Relaxed structures: amorphous Ge38As14Se48

A learned potential made each cell by melting and quenching, and DFT then relaxed it at 0 K.

A cell of the glass, with its volume free (14 As, 38 Ge and 48 Se atoms), relaxed in r2SCAN+rVV10:
100
Lattice="13.8649 0 0 0 13.8649 0 0 0 13.8649" pbc="T T T"
Se 8.669 5.347 0.229
Ge 10.029 7.356 0.429
Se 5.615 10.932 0.473
Ge 13.547 12.395 0.885
Ge 10.758 4.415 1.044
Se 11.779 10.808 1.321
Ge 10.52 0.91 1.596
Se 8.86 9.082 1.554
Ge 0.559 3.622 1.989
Se 11.625 6.414 1.981
Se 12.718 0.413 2.218
Se 8.72 13.135 2.22
Se 6.271 2.37 2.253
Se 1.542 11.952 2.37
Se 5.893 6.683 2.681
Se 2.07 1.762 2.76
Se 10.308 2.933 2.836
Se 2.212 5.443 2.954
Ge 7.931 5.244 3.069
Se 4.631 13.08 3.193
Ge 6.704 0.359 3.378
Se 3.466 9.314 3.693
Se 13.766 8.272 3.898
Se 7.083 10.428 3.893
Ge 3.537 3.485 3.953
Se 9.148 7.25 4.298
Ge 6.911 8.086 4.263
As 0.345 11.879 4.429
Ge 4.872 11.035 4.476
Ge 0.652 6.143 4.697
Ge 0.594 1.573 4.86
Se 12.867 4.625 5.009
Ge 1.436 9.711 4.965
Se 10.108 12.473 5.325
Se 7.173 0.93 5.641
Ge 4.915 5.543 5.551
As 11.81 0.25 5.913
Se 7.454 4.421 5.893
Se 1.587 13.348 5.867
Ge 11.102 9.499 6.011
Se 2.15 3.12 6.164
Se 10.561 2.259 6.342
Se 5.873 7.754 6.376
Se 2.17 6.456 6.613
As 4.404 11.877 6.729
Ge 8.387 6.59 6.772
Ge 4.185 1.932 7.046
As 2.285 8.773 7.098
Ge 6.577 12.975 7.125
Ge 8.811 11.856 7.265
Se 12.31 7.521 7.352
Se 9.044 9.516 7.491
Se 12.796 10.857 7.581
Ge 10.703 5.74 7.742
As 4.832 4.28 7.834
Ge 11.699 3.458 8.185
Ge 11.966 13.09 8.175
As 0.001 2.153 8.312
Ge 7.225 3.887 8.429
Ge 8.673 1.633 8.64
Ge 4.41 10.454 8.802
Se 9.856 12.822 9.203
Ge 1.147 8.856 9.319
Ge 12.467 9.115 9.335
Se 3.573 0.657 9.395
Se 4.788 8.088 9.427
Se 7.61 6.081 9.48
Ge 5.876 13.627 9.469
Ge 3.295 4.586 9.701
Se 2.222 10.973 9.705
Se 13.207 0.381 9.828
Se 10.269 2.822 10.037
Ge 1.089 3.452 10.125
As 9.97 6.112 10.149
Ge 2.526 6.934 10.319
As 6.123 11.36 10.356
As 10.22 8.597 10.49
Se 7.31 1.095 10.724
Se 13.851 5.541 10.709
Se 12.443 11.347 11.342
Se 4.801 3.808 11.407
Ge 3.562 1.785 11.629
Ge 4.897 8.645 11.785
As 1.208 2.13 12.197
Se 7.183 8.078 12.223
As 4.465 11.062 12.203
As 11.517 7.699 12.392
Ge 0.82 11.988 12.379
Se 8.794 11.677 12.464
Se 3.341 7.051 12.599
Se 12.081 3.686 13.094
Se 10.146 1.006 13.157
As 13.803 5.41 13.15
Se 1.007 9.625 13.216
Ge 12.522 9.791 13.171
Se 4.395 0.425 13.338
Ge 6.427 1.818 13.622
As 1.89 4.027 13.617
Ge 7.629 9.963 13.589
Ge 8.063 13.664 13.656

A cell of the glass, with its volume free (14 As, 38 Ge and 48 Se atoms), relaxed in r2SCAN+rVV10:
100
Lattice="13.9455 0 0 0 13.9455 0 0 0 13.9455" pbc="T T T"
Se 3.491 10.762 0
Se 11.66 2.57 0.07
Ge 1.657 2.781 0.13
Se 8.522 4.759 0.314
Ge 6.612 9.528 0.309
Ge 10.522 9.894 0.437
Se 8.862 8.308 0.697
Ge 9.228 13.69 0.988
As 11.765 6.502 1.103
Se 7.237 12.414 1.172
Se 12.499 8.798 1.509
Ge 3.031 5.406 1.616
Ge 11.021 12.079 1.574
Ge 13.559 12.569 1.596
Se 6.18 2.412 1.754
Se 3.57 13.412 1.9
Ge 3.649 1.838 1.982
Ge 2.667 9.873 2.091
Se 1.239 3.909 2.456
Se 9.601 1.388 2.679
Ge 13.441 5.598 2.714
Se 0.005 0.629 2.765
Ge 2.527 7.501 2.784
Se 4.996 5.123 2.933
As 5.843 8.643 3.056
Se 0.781 10.995 3.099
Ge 6.213 12.715 3.434
Ge 7.384 1.052 3.472
Ge 10.215 7.023 3.765
Se 4.291 10.372 3.785
Se 10.624 11.274 3.796
Se 11.628 4.645 3.915
Ge 2.032 13.465 3.9
Se 0.577 7.191 4.141
Se 8.281 5.536 4.247
As 4.434 7.042 4.314
Ge 8.242 11.418 4.461
Se 3.276 2.05 4.583
Se 7.493 9.084 4.709
Se 7.219 2.474 5.383
Se 13.69 2.66 5.945
Ge 5.124 1.621 6.015
Se 10.575 7.678 6.169
Ge 12.485 4.945 6.316
Ge 12.955 0.061 6.406
Ge 8.94 6.017 6.433
Se 5.401 13.293 6.588
As 3.289 4.421 6.714
Se 2.026 11.371 6.691
Se 8.304 11.124 6.909
Se 10.514 0.576 7.052
Se 12.168 11.109 7.063
Se 10.248 4.199 7.424
Se 6.886 6.55 7.532
Se 3.982 8.291 7.639
Ge 1.321 3.196 7.692
Ge 10.192 12.233 7.66
Ge 3.466 12.911 7.916
Se 4.749 2.952 7.976
Se 0.177 8.22 8.376
Ge 2.136 9.61 8.362
Ge 3.189 6.206 8.47
Ge 2.147 0.974 8.672
Se 13.729 0.135 8.848
Ge 13.74 11.561 8.919
Se 7.674 0.905 9.114
Ge 13.732 4.666 9.097
Ge 11.107 5.437 9.536
Se 9.833 7.564 9.547
As 7.019 5.326 9.611
Ge 10.069 0.989 9.782
As 4.55 11.69 9.786
As 1.192 6.619 9.873
Se 9.765 12.185 10.066
As 6.757 8.912 10.258
Se 4.643 5.639 10.386
As 2.288 10.922 10.456
Se 13.819 2.988 10.819
Se 9.711 3.817 10.759
Ge 12.006 11.697 10.813
Se 2.827 1.06 10.999
As 8.142 7.033 11.154
Ge 6.759 0.668 11.297
Ge 4.961 7.852 11.551
As 4.552 13.375 11.569
Se 5.924 2.844 11.977
Se 7.039 10.553 11.976
Ge 2.986 9.247 12.113
Se 11.68 9.597 12.073
Se 12.374 13.341 12.525
As 8.923 0.889 12.72
As 12.295 5.981 12.691
Se 1.122 8.03 12.948
Ge 13.536 3.823 13.048
Ge 10.475 4.322 12.959
As 0.528 12.363 13.221
Se 3.088 4.708 13.346
Ge 13.693 9.904 13.463
Ge 7.535 2.683 13.678
Se 5.66 7.215 13.681

A cell of the glass, with its volume free (14 As, 38 Ge and 48 Se atoms), relaxed in r2SCAN+rVV10:
100
Lattice="14.0603 0 0 0 14.0603 0 0 0 14.0603" pbc="T T T"
Se 8.974 1.648 0.053
As 10.565 9.816 0.121
Ge 1.325 2.485 0.234
Ge 7.076 3.138 0.313
Se 12.6 0.332 0.419
Ge 3.601 5.444 0.707
Se 8.422 5.06 1.184
Ge 4.862 1.994 1.303
Ge 4.154 9.224 1.348
Se 12.158 4.817 1.396
Ge 12.183 7.405 1.438
Se 1.391 4.9 1.748
Se 7.479 13.384 1.67
As 6.21 8.084 1.943
Se 9.964 8.242 1.867
Se 3.827 11.481 2.017
As 11.824 12.731 1.996
Se 2.108 1.267 2.376
Se 13.83 8.537 2.731
Ge 6.075 11.769 2.81
Se 4.678 4.015 2.919
Se 3.987 7.564 3.029
As 10.625 0.57 3.111
As 7.389 9.798 3.225
Ge 2.369 3.406 3.291
Ge 8.936 4.137 3.382
Ge 11.383 3.93 3.533
Se 13.665 12.53 3.519
As 12.618 1.847 3.85
Se 7.696 2.201 3.858
Se 5.955 13.4 4.55
Se 8.022 5.785 4.783
Se 1.997 10.048 4.855
Se 12.11 5.781 4.967
Ge 13.02 8.312 5.096
Ge 6.396 3.884 5.179
As 10.238 13.613 5.349
Se 1.309 3.87 5.372
Ge 12.225 12.134 5.389
Ge 6.569 8.938 5.476
Se 11.29 9.98 5.521
Ge 4.236 10.04 5.664
Se 4.272 1.703 5.907
Ge 11.669 1.411 6.116
As 4.297 5.853 6.217
Ge 5.108 12.217 6.427
As 0.836 9.065 6.657
Ge 3.249 3.698 6.785
Se 10.086 3.035 6.943
Se 7.262 10.947 6.983
Ge 11.598 4.887 7.122
Se 13.716 12.473 7.233
Ge 2.406 7.111 7.32
As 13.511 0.768 7.735
As 4.315 0.203 7.801
Se 4.08 8.888 7.866
Ge 5.831 5.962 8.18
Se 7.716 7.385 8.226
Se 13.471 3.974 8.327
Se 6.799 3.821 8.396
Se 6.633 0.555 8.464
Se 11.105 6.79 8.456
Se 9.978 13.544 8.705
Se 2.563 3.478 9.045
Ge 6.848 9.48 9.119
Ge 2.316 5.889 9.592
Ge 12.062 0.254 9.7
Se 9.307 9.934 10.136
As 10.224 5.379 10.201
Se 4.224 12.178 10.188
Ge 6.486 13.04 10.237
Se 4.695 6.104 10.349
Ge 4.038 9.593 10.317
Ge 5.286 3.47 10.384
Se 1.565 9.918 10.38
Ge 8.914 12.282 10.383
Ge 12.326 4.082 10.455
Se 12.793 12.372 10.903
Ge 0.464 6.928 11.19
Se 11.85 1.91 11.403
Ge 8.576 1.803 11.635
Se 7.311 3.981 12.054
Se 6.328 0.409 12.184
Se 13.802 4.719 12.183
Se 1.775 0.282 12.46
Ge 10.334 6.43 12.476
Se 8.031 7.246 12.458
Ge 8.678 9.467 12.542
Se 9.77 12.832 12.537
Ge 2.129 10.682 12.587
Ge 3.646 12.69 12.756
Se 6.611 10.684 12.945
Ge 13.869 13.078 12.937
As 12.081 8.15 13.071
As 3.449 8.671 13.128
Se 3.651 3.157 13.446
Se 1.651 7.111 13.421
Ge 7.565 12.808 13.483
Ge 10.377 4.216 13.812
Se 0.23 10.99 13.991

A cell of the glass, with its volume free (14 As, 38 Ge and 48 Se atoms), relaxed in r2SCAN+rVV10:
100
Lattice="13.9102 0 0 0 13.9102 0 0 0 13.9102" pbc="T T T"
As 2.108 3.368 0.086
Ge 12.788 10.742 0.342
Se 0.46 12.725 0.276
Se 10.724 4.659 0.612
Se 7.676 2.108 0.817
Ge 5.857 8.26 0.866
As 1.877 5.692 1.07
Se 9.611 12.433 1.05
As 4.117 2.713 1.445
Ge 6.389 5.936 1.397
Ge 7.749 11.144 1.868
Ge 9.119 3.564 2.039
Ge 4.115 5.094 1.976
Ge 9.042 7.666 2.035
Se 11.455 7.47 2.239
Ge 4.278 11.227 2.175
As 13.316 2.869 2.362
Se 4.783 9.007 2.848
Se 6.11 12.612 2.841
Se 0.871 1.046 3.107
As 0.668 4.882 3.118
As 7.917 5.373 3.225
Se 0.902 8.658 3.396
Se 2.318 11.907 3.351
Se 12.336 11.971 3.363
As 9.963 1.754 3.535
Ge 2.915 2.199 3.514
As 8.946 9.846 3.569
Se 6.213 2.706 4.098
Se 3.92 5.657 4.293
Ge 10.054 12.159 4.293
Ge 11.585 8.091 4.516
Ge 13.142 10.046 4.465
As 12.111 2.484 4.563
Ge 13.706 6.838 4.574
As 4.61 0.959 4.915
As 2.212 4.107 4.884
Ge 7.656 8.314 5.131
Ge 8.256 2.079 5.344
Se 11.467 4.662 5.325
Ge 2.539 10.852 5.504
Se 3.472 8.709 5.878
Se 9.906 7.691 6.11
Ge 5.833 4.239 6.262
Se 7.452 13.877 6.424
Se 0.336 10.821 6.481
Ge 12.765 13.565 6.696
Se 0.695 6.536 6.77
Se 10.791 11.719 6.768
Se 4.316 2.146 7.026
Se 8.201 3.716 6.999
Se 7.18 10.151 6.985
Se 3.912 12.084 6.964
Se 10.812 1.485 7.203
Ge 13.009 4.808 7.192
Se 0.185 2.767 7.582
Ge 4.711 9.886 7.567
Ge 9.496 13.511 7.704
Se 3.974 5.094 8.474
Ge 6.284 1.301 8.605
Se 7.428 6.591 8.736
Se 11.475 5.404 8.935
Ge 7.743 8.935 8.997
Ge 1.737 13.509 9.226
Se 13.08 13.452 9.193
Ge 12.324 1.978 9.277
Ge 5.2 6.793 9.674
Se 9.996 9.214 9.729
Se 5.113 13.25 9.681
Ge 4.144 9.065 9.876
Se 9.179 13.006 9.947
As 2.24 4.248 9.979
Se 1.217 6.45 10.349
Se 1.813 11.277 10.525
Se 6.356 9.828 10.662
Ge 12.925 5.691 10.81
Se 9.458 3.016 11.01
Ge 13.553 9.471 10.982
Se 1.869 0.998 11.299
Ge 8.035 1 11.268
Ge 4.177 0.605 11.434
Ge 9.553 7.303 11.513
Se 5.347 2.66 11.575
Ge 9.663 10.914 11.668
Se 12.081 11.348 11.832
Se 13.296 3.67 12.002
Ge 3.542 4.166 12.085
Ge 5.099 6.067 12.053
Se 12.001 7.322 12.264
Ge 11.064 3.085 12.748
Ge 1.846 11.363 12.921
Se 7.139 5.392 13.106
Se 4.033 7.842 13.255
Se 0.831 9.204 13.253
Se 9.358 8.995 13.486
Ge 9.071 0.476 13.599
As 4.263 11.36 13.582
Se 4.8 13.689 13.607
Se 11.439 0.987 13.718
As 7.117 10.036 13.656

A cell of the glass, with its volume free (14 As, 38 Ge and 48 Se atoms), relaxed in r2SCAN+rVV10:
100
Lattice="13.882 0 0 0 13.882 0 0 0 13.882" pbc="T T T"
Se 6.893 8.508 0.114
Se 5.784 4.894 0.16
As 10.906 13.492 0.225
Ge 1.524 7.215 0.301
Ge 3.672 3.941 0.629
Se 10.244 9.276 0.598
Se 7.672 1.049 0.785
Ge 0.174 12.211 0.764
Se 11.938 3.308 0.975
Ge 7.645 12.574 0.989
Se 2.162 10.912 1.175
As 11.64 7.438 1.272
As 13.715 8.872 1.378
Se 5.387 12.129 1.355
Se 0.766 0.651 1.534
Se 3.503 7.738 1.51
Ge 10.75 11.451 1.58
Ge 12.265 1.082 1.764
Ge 5.235 0.694 1.934
Se 12.779 11.357 2.774
Se 8.808 11.833 2.927
Se 3.318 3.64 2.976
Se 7.467 3.603 3.11
Se 8.335 7.445 3.303
Ge 10.669 6.965 3.577
Ge 13.832 8.498 3.799
Se 3.23 13.163 3.779
Ge 1.543 1.041 4.051
As 13.265 3.63 4.25
Ge 5.359 3.952 4.184
Se 4.502 9.66 4.155
As 11.925 1.488 4.28
Se 1.514 6.743 4.273
Ge 6.326 0.65 4.673
Se 5.099 6.261 4.722
Ge 11.124 4.835 4.789
As 11.657 8.727 4.907
Ge 8.927 3.523 5.027
Se 0.959 10.228 5.12
Se 13.451 13.702 5.154
Ge 2.707 8.558 5.293
Ge 7.297 6.944 5.362
Ge 3.876 11.578 5.527
Se 4.998 2.402 5.946
Se 6.18 12.383 6.014
As 8.221 1.453 6.261
Se 9.986 13.747 6.252
Ge 13.594 4.185 6.681
Se 8.075 5.089 6.685
Se 7.186 8.687 6.94
Ge 1.231 0.77 7.023
As 12.436 7.775 7.042
Se 1.901 4.996 7.213
As 11.53 5.473 7.17
Se 3.306 8.315 7.544
Ge 2.424 10.657 7.62
Se 11.653 11.085 7.623
Ge 5.422 5.046 7.909
Se 13.357 2.231 8.147
As 10.69 9.017 8.394
Ge 10.03 12.662 8.43
Ge 6.008 13.291 8.386
Se 0.554 12.903 8.645
Ge 8 1.506 8.832
Ge 6.7 7.164 8.79
Se 4.179 11.646 9.195
Se 7.863 11.66 9.213
Se 10.084 2.867 9.372
Se 3.191 1.637 9.464
As 9.051 6.769 9.491
Se 6.481 3.404 9.584
As 1.468 5.274 9.577
Ge 1.127 2.811 9.949
Ge 2.511 13.25 9.912
Ge 8.576 4.519 10.333
Se 3.789 5.191 10.31
Se 5.502 8.718 10.278
Se 11.254 13.621 10.27
As 11.781 8.442 10.617
Ge 8.1 13.336 11.159
Ge 3.97 7.309 11.506
As 9.493 8.054 11.533
Ge 10.072 1.631 11.648
Se 5.703 13.542 11.576
Se 12.39 5.336 11.734
Se 12.89 10.263 11.707
Se 1.821 8.332 11.91
Se 0.445 1.963 12.015
Se 2.149 12.729 12.171
Ge 12.124 3.049 12.41
Ge 12.674 12.685 12.378
Ge 6.133 10.324 12.517
Ge 6.179 1.848 12.603
Se 8.802 4.156 12.626
Ge 3.223 10.642 12.888
Se 8.549 11.467 12.904
Ge 10.345 6.092 13.012
Se 3.838 1.72 13.62
Se 1.667 4.852 13.584
Ge 5.033 7.12 13.745

A cell of the glass, with its volume free (14 As, 38 Ge and 48 Se atoms), relaxed in r2SCAN+rVV10:
100
Lattice="14.1233 0 0 0 14.1233 0 0 0 14.1233" pbc="T T T"
Se 11.091 13.633 0.148
Ge 13.531 8.456 0.24
Ge 4.203 0.851 0.673
Se 3.305 8.055 0.747
Se 11.649 7.123 1.088
As 14.087 14.072 1.212
Se 4.04 3.177 1.318
Se 6.472 6.029 1.271
Ge 5.599 8.265 1.27
Se 9.578 10.34 1.337
Ge 7.962 1.148 1.655
Se 10.504 4.021 1.652
Se 13.696 10.365 1.776
Se 6.082 13.712 1.757
Ge 13.882 2.339 1.855
Ge 2.329 13.835 1.877
Se 0.756 5.972 2.083
Ge 10.178 0.219 2.248
Se 3.269 11.803 2.592
Ge 11.552 2.195 2.743
Ge 11.545 10.487 2.688
Ge 2.729 7.109 2.832
As 8.174 6.66 2.897
Se 7.07 2.809 3.084
Ge 8.863 4.356 3.283
Se 5.855 9.168 3.461
Ge 1.442 3.206 3.572
Ge 10.85 12.558 3.829
Ge 5.145 12.683 3.949
As 4.257 5.48 3.991
Se 2.017 0.73 4.132
Se 2.102 8.913 4.226
Ge 6.238 6.949 4.383
Se 11.223 9.133 4.666
As 4.369 0.889 4.75
Se 12.508 13.637 5.122
As 11.463 2.458 5.194
Se 13.646 3.512 5.302
Se 9.842 4.317 5.47
Ge 9.938 10.966 5.482
Se 8.337 0.31 5.568
Se 7.622 10.708 5.671
Se 3.353 5.702 6.204
Se 13.926 6.887 6.23
Ge 1.999 7.706 6.218
Se 7.085 6.783 6.621
Se 6.252 3.23 6.702
Se 4.268 13.995 6.943
Ge 10.888 0.19 6.968
Ge 8.606 2.226 7.182
Ge 7.849 12.599 7.29
Ge 0.29 3.079 7.71
Se 10.365 11.85 7.693
Ge 6.248 8.995 7.913
Se 2.476 9.338 7.865
Se 13.226 0.857 8.229
Ge 5.251 1.656 8.166
Ge 5.659 5.403 8.361
Ge 13.767 6.371 8.534
Se 12.541 4.348 8.741
Se 8.701 8.477 8.779
Ge 9.668 6.059 9.095
Se 12.543 8.304 9.149
Se 7.217 1.116 9.459
Se 3.796 2.828 9.63
As 2.056 1.126 9.689
Se 4.115 12.197 9.747
Ge 2.823 7.937 9.78
Se 7.617 4.82 9.942
As 1.619 5.787 9.867
Se 5.207 7.762 9.977
As 6.843 10.744 10.074
Ge 12.864 1.255 10.564
Ge 7.389 13.095 10.583
As 8.874 9.634 10.902
Se 9.717 13.118 10.943
Ge 3.284 13.807 11.239
Se 11.002 2.489 11.394
Ge 12.352 7.548 11.368
Se 10.428 6.154 11.496
Se 12.954 13.179 11.476
As 0.812 2.194 11.567
Se 1.828 8.895 11.744
As 5.026 11.011 11.739
Ge 0.616 6.834 12.003
Se 4.664 5.714 12.387
As 5.048 0.879 12.455
Ge 7.204 5.322 12.458
Ge 9.939 0.72 12.59
Ge 8.087 7.902 12.588
Se 11.906 9.569 12.601
As 6.327 12.942 12.756
Ge 0.444 0.066 12.926
Se 2.152 12.535 12.914
As 3.356 3.883 13.221
Se 8.064 1.897 13.487
Se 6.688 9.608 13.802
Ge 1.279 5.222 13.933
Se 13.535 3.668 13.982
Ge 10.133 8.513 14.039
